Relaxed crystal structures

Be2SiC2 (P-4m2), relaxed in r2SCAN:
{"group": "P-4m2", "cell": {"a": 3.051, "c": 8.778}, "sites": [["Si", "2g", 0, 0.5, 0.1242], ["Be", "2g", 0, 0.5, 0.389], ["Be", "2g", 0, 0.5, 0.6372], ["C", "1a", 0, 0, 0], ["C", "2f", 0.5, 0.5, 0.2555], ["C", "1d", 0, 0, 0.5]]}

BeB2C2 (Pm), relaxed in r2SCAN:
{"group": "Pm", "cell": {"a": 4.641, "b": 2.711, "c": 3.421, "beta": 112.87}, "sites": [["Be", "1a", 0.137, 0, 0.41], ["C", "1a", 0.3325, 0, 0.9926], ["C", "1b", 0.865, 0.5, 0.0876], ["B", "1a", 0.6814, 0, 0.0521], ["B", "1b", 0.1668, 0.5, -0.0126]]}

BeB2C2 (Cc), relaxed in r2SCAN:
{"group": "Cc", "cell": {"a": 7.139, "b": 5.389, "c": 4.681, "beta": 119.09}, "sites": [["Be", "4a", 0.201, 0.8626, 0.135], ["C", "4a", 0.0308, 0.8797, 0.3393], ["C", "4a", 0.9935, 0.3715, 0.323], ["B", "4a", 0.0013, 0.8737, 0.6487], ["B", "4a", 0.0025, 0.377, 0.6652]]}

BeB2C2 (Imm2), relaxed in r2SCAN:
{"group": "Imm2", "cell": {"a": 6.19, "b": 5.413, "c": 4.68}, "sites": [["Be", "4c", 0.2017, 0, 0.985], ["C", "2a", 0, 0, 0.3333], ["C", "2b", 0, 0.5, 0.3622], ["C", "4d", 0, 0.2422, 0.8524], ["B", "2a", 0, 0, 0.6667], ["B", "2b", 0, 0.5, 0.6945], ["B", "4d", 0, 0.252, 0.1848]]}

BeAlBC2 (P2/m), relaxed in r2SCAN:
{"group": "P2/m", "cell": {"a": 5.081, "b": 2.904, "c": 4.904, "beta": 89.78}, "sites": [["Al", "1a", 0, 0, 0], ["Al", "1e", 0.5, 0.5, 0], ["B", "2m", 0.3338, 0, 0.6282], ["Be", "2n", 0.8284, 0.5, 0.6287], ["C", "2m", 0.3503, 0, 0.2742], ["C", "2n", 0.8257, 0.5, 0.2617]]}
